Relaxed structures: Fm-3m Cu(100) on P-31m PbSb2O6(11-20)

15 cells of Cu(100) on 2 of PbSb2O6(11-20), with [035] along [1-101]; the film is strained by +3.1% and −0.1% in the plane and −2.0% along its normal. The learned potential PET-MAD placed the film on the substrate, for up to three pairs of terminations. DFT then relaxed up to 6 Å on each side of the interface, with the rest of the substrate held and the rest of the film rigid, and the same atoms of each slab alone.

The interface (Cu105O84Pb14Sb28), relaxed in r2SCAN+rVV10:
231
Lattice="5.35 9.2028 0 -5.35 9.2028 0 0 0 43.2" pbc="T T F"
O -3.566 7.479 6.663
O 1.784 7.479 6.663
O -3.565 10.92 6.662
O 1.785 10.92 6.662
O 1.297 4.598 7.211
O 1.297 13.801 7.211
Pb -4.884 9.198 7.493
Pb 0.466 9.198 7.493
Sb -2.922 6.126 7.778
Sb 2.427 6.126 7.778
Sb -2.923 12.273 7.779
Sb 2.427 12.273 7.779
O -1.639 4.598 7.989
O -1.639 13.801 7.989
O -1.591 7.292 8.756
O 3.759 7.292 8.756
O -1.591 11.108 8.757
O 3.759 11.108 8.757
O 1.495 2.875 9.503
O 1.492 6.325 9.502
O 1.495 12.078 9.503
O 1.492 15.528 9.502
O -3.733 9.201 9.66
O 1.617 9.201 9.66
Pb -0.069 4.602 10.369
Sb -2.648 7.654 10.393
Sb 2.702 7.654 10.393
Sb -2.647 10.749 10.394
Sb 2.703 10.749 10.394
Pb -0.069 13.804 10.369
O -1.569 9.201 11.03
O 3.78 9.201 11.03
O -1.549 2.847 11.436
O -1.552 6.353 11.435
O -1.549 12.049 11.436
O -1.552 15.556 11.435
O -3.781 7.457 12.051
O 1.569 7.457 12.051
O -3.781 10.949 12.051
O 1.569 10.949 12.051
O 1.569 4.601 12.418
O 1.569 13.804 12.418
Pb 0 0 13.059
Sb -2.675 6.135 13.059
Sb 2.675 6.135 13.059
Pb 0 9.203 13.059
Sb -2.675 12.271 13.059
Sb 2.675 12.271 13.059
O -1.569 4.601 13.7
O -1.569 13.804 13.7
O -1.569 7.457 14.067
O 3.781 7.457 14.067
O -1.569 10.949 14.067
O 3.781 10.949 14.067
O 1.569 2.856 14.708
O 1.569 6.347 14.708
O 1.569 12.059 14.708
O 1.569 15.55 14.708
O -3.781 9.203 15.075
O 1.569 9.203 15.075
Pb 0 4.601 15.716
Sb -2.675 7.669 15.716
Sb 2.675 7.669 15.716
Sb -2.675 10.737 15.716
Sb 2.675 10.737 15.716
Pb 0 13.804 15.716
O -1.569 9.203 16.357
O 3.781 9.203 16.357
O -1.569 2.856 16.724
O -1.569 6.347 16.724
O -1.569 12.059 16.724
O -1.569 15.55 16.724
O -3.781 7.457 17.365
O 1.569 7.457 17.365
O -3.781 10.949 17.365
O 1.569 10.949 17.365
O 1.569 4.601 17.732
O 1.569 13.804 17.732
Pb 0 0 18.372
Sb -2.675 6.135 18.372
Sb 2.675 6.135 18.372
Pb 0 9.203 18.372
Sb -2.675 12.271 18.372
Sb 2.675 12.271 18.372
O -1.569 4.601 19.013
O -1.569 13.804 19.013
O -1.564 7.425 19.396
O -1.56 10.935 19.361
O 3.792 10.981 19.402
O 3.786 7.414 19.454
O 1.56 2.823 19.997
O 1.525 6.365 19.993
O 1.579 15.495 20.033
O 1.585 12.117 20.05
O -3.732 9.132 20.312
O 1.635 9.251 20.313
Pb -0.102 4.581 21.024
Sb 2.596 7.663 21.046
Sb -2.699 10.682 20.957
Sb -2.658 7.605 21.05
Sb 2.695 10.772 21.055
Pb 0.144 13.833 21.18
O -1.55 9.191 21.64
O 3.777 9.179 21.69
O -1.535 2.828 22.097
O -1.571 6.354 22.102
O -1.589 11.961 22.058
O 3.439 6.38 22.304
O 1.247 7.671 22.545
O -3.902 10.862 22.542
O -3.776 7.51 22.65
O 1.616 10.905 22.674
O 1.428 4.484 22.923
O 1.719 13.81 23.042
Pb 5.249 9.108 23.533
Pb -0.106 9.387 23.492
Sb -2.836 12.229 23.533
Sb 2.081 6.341 23.826
Sb 2.8 12.244 23.844
Sb -2.611 6.221 23.851
O -1.35 4.66 24.302
O -1.02 7.455 24.637
O -0.844 1.933 24.687
O -1.893 13.514 24.701
O 3.289 7.711 24.788
O -2.236 10.846 24.76
Cu 0.298 6.576 25.948
Cu 0.271 2.85 26.064
Cu -1.484 4.705 26.247
Cu 2.076 4.743 26.183
Cu -3.399 6.567 26.245
Cu 2.128 8.466 26.19
Cu -3.298 10.197 26.235
Cu 1.969 12.042 26.245
Cu -1.325 12.053 26.158
Cu 0.323 13.928 26.234
Cu -1.318 15.841 26.249
Cu -1.534 8.369 26.257
Cu 0.347 10.189 26.305
Cu 3.859 10.252 26.288
Cu 0.358 17.64 26.36
Cu 0.33 4.723 27.872
Cu -1.459 6.53 27.938
Cu 2.069 6.556 27.893
Cu 0.33 8.349 27.916
Cu -3.278 12.106 27.886
Cu -1.468 13.933 27.94
Cu 0.333 1.077 27.979
Cu -1.479 2.903 27.968
Cu -3.233 8.406 28.008
Cu 3.871 8.427 28.013
Cu -1.476 10.237 27.959
Cu 2.099 10.224 27.992
Cu 0.283 12.088 27.99
Cu 2.094 13.914 27.971
Cu 0.303 15.744 28.026
Cu 0.322 2.898 29.713
Cu -1.447 4.721 29.707
Cu 2.094 4.72 29.698
Cu 0.317 6.545 29.704
Cu -3.241 6.555 29.72
Cu -1.451 8.388 29.706
Cu 2.076 8.384 29.727
Cu 0.302 10.234 29.728
Cu -3.25 10.26 29.728
Cu 3.884 10.262 29.72
Cu -1.501 12.087 29.703
Cu 2.087 12.078 29.717
Cu 0.309 13.916 29.747
Cu -1.504 15.761 29.711
Cu 0.312 17.608 29.741
Cu 0.311 1.039 31.472
Cu -1.473 2.879 31.472
Cu 0.311 4.72 31.472
Cu -1.473 6.56 31.472
Cu 2.094 6.56 31.472
Cu -3.256 8.401 31.472
Cu 0.311 8.401 31.472
Cu 3.877 8.401 31.472
Cu -1.473 10.241 31.472
Cu 2.094 10.241 31.472
Cu -3.256 12.082 31.472
Cu 0.311 12.082 31.472
Cu -1.473 13.923 31.472
Cu 2.094 13.923 31.472
Cu 0.311 15.763 31.472
Cu 0.31 2.88 33.187
Cu -1.474 4.721 33.187
Cu 2.093 4.721 33.187
Cu -3.257 6.561 33.187
Cu 0.31 6.561 33.187
Cu -1.474 8.402 33.187
Cu 2.093 8.402 33.187
Cu -3.257 10.242 33.187
Cu 0.31 10.242 33.187
Cu 3.876 10.242 33.187
Cu -1.474 12.083 33.187
Cu 2.093 12.083 33.187
Cu 0.31 13.923 33.187
Cu -1.474 15.764 33.187
Cu 0.31 17.605 33.187
Cu 0.308 1.037 34.933
Cu -1.475 2.878 34.933
Cu 0.308 4.718 34.933
Cu -1.475 6.559 34.933
Cu 2.091 6.559 34.933
Cu -3.259 8.399 34.933
Cu 0.308 8.399 34.933
Cu 3.875 8.399 34.933
Cu -1.475 10.24 34.933
Cu 2.091 10.24 34.933
Cu -3.259 12.08 34.933
Cu 0.308 12.08 34.933
Cu -1.475 13.921 34.933
Cu 2.091 13.921 34.933
Cu 0.308 15.762 34.933
Cu 0.307 2.877 36.614
Cu -1.476 4.718 36.614
Cu 2.091 4.718 36.614
Cu -3.259 6.558 36.614
Cu 0.307 6.558 36.614
Cu -1.476 8.399 36.614
Cu 2.091 8.399 36.614
Cu -3.259 10.239 36.614
Cu 0.307 10.239 36.614
Cu 3.874 10.239 36.614
Cu -1.476 12.08 36.614
Cu 2.091 12.08 36.614
Cu 0.307 13.92 36.614
Cu -1.476 15.761 36.614
Cu 0.307 17.602 36.614

The strained slab of Fm-3m Cu(100) alone (Cu105), relaxed in r2SCAN+rVV10:
105
Lattice="5.35 9.2028 0 -5.35 9.2028 0 0 0 24" pbc="T T F"
Cu 0.302 2.869 6.783
Cu -1.483 4.71 6.783
Cu 2.086 4.709 6.783
Cu 0.302 6.55 6.783
Cu -3.266 6.55 6.783
Cu -1.482 8.39 6.783
Cu 2.085 8.39 6.783
Cu -3.265 10.231 6.783
Cu 0.302 10.231 6.783
Cu 3.868 10.231 6.783
Cu -1.481 12.072 6.783
Cu 2.085 12.071 6.783
Cu 0.302 13.912 6.783
Cu -1.481 15.753 6.783
Cu 0.302 17.594 6.783
Cu 0.302 1.029 8.484
Cu -1.482 2.869 8.484
Cu 0.302 4.71 8.484
Cu -1.482 6.55 8.484
Cu 2.086 6.55 8.484
Cu -3.265 8.391 8.485
Cu 0.302 8.391 8.484
Cu 3.869 8.391 8.484
Cu -1.482 10.231 8.484
Cu 2.085 10.231 8.484
Cu -3.265 12.072 8.484
Cu 0.302 12.072 8.485
Cu -1.481 13.912 8.485
Cu 2.085 13.912 8.485
Cu 0.302 15.753 8.485
Cu 0.302 2.869 10.243
Cu -1.481 4.71 10.243
Cu 2.085 4.71 10.243
Cu -3.265 6.55 10.244
Cu 0.302 6.55 10.243
Cu -1.481 8.391 10.243
Cu 2.085 8.391 10.243
Cu -3.265 10.232 10.243
Cu 0.302 10.231 10.243
Cu 3.869 10.231 10.243
Cu -1.481 12.072 10.244
Cu 2.085 12.072 10.244
Cu 0.302 13.912 10.244
Cu -1.482 15.753 10.244
Cu 0.302 17.594 10.244
Cu 0.302 1.029 12.001
Cu -1.481 2.869 12.001
Cu 0.302 4.71 12.001
Cu -1.481 6.55 12.001
Cu 2.086 6.55 12.001
Cu -3.264 8.391 12.001
Cu 0.302 8.391 12.001
Cu 3.869 8.391 12.001
Cu -1.481 10.231 12.001
Cu 2.086 10.231 12.001
Cu -3.264 12.072 12.001
Cu 0.302 12.072 12.001
Cu -1.481 13.913 12.001
Cu 2.086 13.912 12.001
Cu 0.302 15.753 12.001
Cu 0.301 2.87 13.717
Cu -1.482 4.711 13.717
Cu 2.084 4.71 13.717
Cu -3.266 6.551 13.717
Cu 0.301 6.551 13.717
Cu -1.482 8.392 13.717
Cu 2.084 8.392 13.717
Cu -3.266 10.232 13.717
Cu 0.301 10.232 13.717
Cu 3.868 10.232 13.717
Cu -1.482 12.073 13.717
Cu 2.084 12.073 13.717
Cu 0.301 13.913 13.717
Cu -1.482 15.754 13.717
Cu 0.301 17.595 13.717
Cu 0.299 1.027 15.462
Cu -1.484 2.868 15.462
Cu 0.299 4.708 15.462
Cu -1.484 6.549 15.462
Cu 2.083 6.549 15.462
Cu -3.267 8.389 15.462
Cu 0.299 8.389 15.462
Cu 3.866 8.389 15.462
Cu -1.484 10.23 15.462
Cu 2.083 10.23 15.462
Cu -3.267 12.07 15.462
Cu 0.299 12.07 15.462
Cu -1.484 13.911 15.462
Cu 2.083 13.911 15.462
Cu 0.299 15.752 15.462
Cu 0.299 2.867 17.144
Cu -1.484 4.708 17.144
Cu 2.082 4.708 17.144
Cu -3.268 6.548 17.144
Cu 0.299 6.548 17.144
Cu -1.484 8.389 17.144
Cu 2.082 8.389 17.144
Cu -3.268 10.229 17.144
Cu 0.299 10.229 17.144
Cu 3.866 10.229 17.144
Cu -1.484 12.07 17.144
Cu 2.082 12.07 17.144
Cu 0.299 13.91 17.144
Cu -1.484 15.751 17.144
Cu 0.299 17.592 17.144
